Relaxed structures: Ibam SiSe2(010) on Pm-3m RbMnF3(100)

1 cell of SiSe2(010) on 1 of RbMnF3(100), with [100] along [011]; the film is strained by +1.5% and −1.1% in the plane and +0.6% along its normal. The learned potential PET-MAD placed the film on the substrate, for up to three pairs of terminations. DFT then relaxed up to 6 Å on each side of the interface, with the rest of the substrate held and the rest of the film rigid, and the same atoms of each slab alone.

The interface (30 F, 10 Mn, 10 Rb, 16 Se and 8 Si atoms), relaxed in r2SCAN+rVV10:
74
Lattice="5.9398 0 0 0 5.9398 0 0 0 51.2" pbc="T T F"
F 5.937 0.001 6.63
F 2.97 2.969 6.632
Rb 2.974 0.003 6.686
Rb -0.001 2.969 6.687
F 1.486 1.484 8.611
F 4.454 1.485 8.612
Mn 2.968 2.968 8.592
F 1.483 4.454 8.611
F 4.457 4.453 8.613
Mn 5.939 5.938 8.592
Rb 2.969 0.001 10.633
F 2.97 2.97 10.61
Rb 5.939 2.97 10.634
F 0 5.939 10.61
Mn 0 0 12.613
F 1.485 1.485 12.613
F 4.455 1.485 12.613
Mn 2.97 2.97 12.613
F 1.485 4.455 12.613
F 4.455 4.455 12.613
F 0 0 14.713
Rb 2.97 0 14.713
Rb 0 2.97 14.713
F 2.97 2.97 14.713
Mn 0 0 16.813
F 1.485 1.485 16.813
F 4.455 1.485 16.813
Mn 2.97 2.97 16.813
F 1.485 4.455 16.813
F 4.455 4.455 16.813
F 0 0 18.913
Rb 2.97 0 18.913
Rb 0 2.97 18.913
F 2.97 2.97 18.913
F 1.486 1.484 21.004
F 4.456 1.484 21.017
Mn 2.971 2.969 21.014
F 1.486 4.454 21.004
F 4.456 4.454 21.017
Mn 0.002 5.939 21.014
F 0.032 0 23.111
Rb 2.962 0 23.145
Rb 0.012 2.968 23.143
F 2.944 2.969 23.111
F 4.461 1.484 25.143
F 4.455 4.455 25.143
F 1.486 1.485 25.245
Mn 2.977 2.967 25.177
F 1.492 4.455 25.245
Mn 5.938 5.937 25.177
Se 3.169 2.967 28.012
Se 5.845 5.937 28.005
Si 4.508 1.481 29.132
Si 4.507 4.453 29.133
Se 5.788 2.967 30.307
Se 3.228 5.938 30.312
Se 2.808 2.971 32.73
Se 0.286 5.92 32.733
Si 1.546 1.476 33.921
Si 1.548 4.444 33.944
Se 2.804 0.003 35.135
Se 0.289 2.951 35.135
Se 5.778 0.001 37.579
Se 3.256 2.95 37.581
Si 4.518 1.474 38.792
Si 4.516 4.445 38.77
Se 5.774 2.973 39.984
Se 3.259 5.921 39.984
Se 2.804 2.947 42.489
Se 0.29 5.917 42.485
Si 1.543 1.463 43.69
Si 1.545 4.432 43.69
Se 0.304 2.95 44.906
Se 2.779 5.918 44.91

The strained slab of Ibam SiSe2(010) alone (16 Se and 8 Si atoms), relaxed in r2SCAN+rVV10:
24
Lattice="5.9398 0 0 0 5.9398 0 0 0 30.24" pbc="T T F"
Se 3.293 2.95 6.573
Se 5.766 5.92 6.566
Si 4.533 1.466 7.787
Si 4.533 4.433 7.787
Se 5.794 2.95 8.987
Se 3.281 5.92 8.993
Se 2.828 2.971 11.494
Se 0.305 5.92 11.497
Si 1.566 1.476 12.685
Si 1.568 4.445 12.707
Se 2.824 0.004 13.899
Se 0.309 2.951 13.899
Se 5.797 0.002 16.343
Se 3.276 2.95 16.345
Si 4.535 4.446 17.534
Si 4.538 1.475 17.556
Se 5.794 2.973 18.748
Se 3.279 5.921 18.748
Se 0.309 5.918 21.249
Se 2.824 2.948 21.253
Si 1.563 1.464 22.454
Si 1.564 4.432 22.454
Se 0.323 2.95 23.67
Se 2.798 5.919 23.674

The interface (30 F, 10 Mn, 10 Rb, 16 Se and 8 Si atoms), relaxed in r2SCAN+rVV10:
74
Lattice="5.9398 0 0 0 5.9398 0 0 0 51.84" pbc="T T F"
F 4.606 1.336 6.625
F 1.64 1.644 6.625
F 4.3 4.301 6.625
F 1.327 4.615 6.623
Mn 2.978 2.962 6.734
Mn 5.931 5.936 6.734
Rb 2.966 0 8.646
Rb 0.004 2.971 8.646
F 5.935 0 8.737
F 2.972 2.969 8.739
F 1.486 1.484 10.717
F 4.451 1.486 10.719
Mn 2.969 2.968 10.732
F 1.484 4.454 10.717
F 4.456 4.455 10.719
Mn 5.937 5.938 10.732
F 0 0 12.724
Rb 2.97 0 12.724
Rb 0 2.97 12.724
F 2.97 2.97 12.724
Mn 0 0 14.824
F 1.485 1.485 14.824
F 4.455 1.485 14.824
Mn 2.97 2.97 14.824
F 1.485 4.455 14.824
F 4.455 4.455 14.824
F 0 0 16.924
Rb 2.97 0 16.924
Rb 0 2.97 16.924
F 2.97 2.97 16.924
Mn 0 0 19.024
F 1.485 1.485 19.024
F 4.455 1.485 19.024
Mn 2.97 2.97 19.024
F 1.485 4.455 19.024
F 4.455 4.455 19.024
Rb 0.002 2.968 21.068
F 2.972 2.969 21.096
F 0.002 5.938 21.096
Rb 2.972 5.938 21.068
F 1.493 1.477 23.12
F 4.456 1.479 23.121
F 1.491 4.452 23.123
F 4.456 4.453 23.12
Mn 2.975 2.967 23.184
Mn 0.004 5.937 23.175
Rb 0.008 2.96 25.105
Rb 2.977 5.931 25.134
F 0.002 0.001 25.212
F 2.977 2.968 25.239
Se 1.388 1.507 28.171
Se 4.822 4.459 28.186
Si 0.144 0.012 29.375
Si 0.14 2.982 29.401
Se 4.811 1.488 30.579
Se 1.425 4.472 30.566
Se 1.858 1.465 33.008
Se 4.38 4.456 33.005
Si 3.118 2.96 34.196
Si 3.12 5.929 34.219
Se 4.377 1.488 35.41
Se 1.861 4.436 35.41
Se 1.41 1.486 37.854
Se 4.828 4.435 37.856
Si 0.148 5.93 39.045
Si 0.151 2.96 39.067
Se 4.831 1.466 40.259
Se 1.407 4.458 40.259
Se 1.862 1.462 42.761
Se 4.376 4.432 42.764
Si 3.116 2.948 43.965
Si 3.117 5.917 43.965
Se 4.351 1.464 45.185
Se 1.876 4.434 45.181
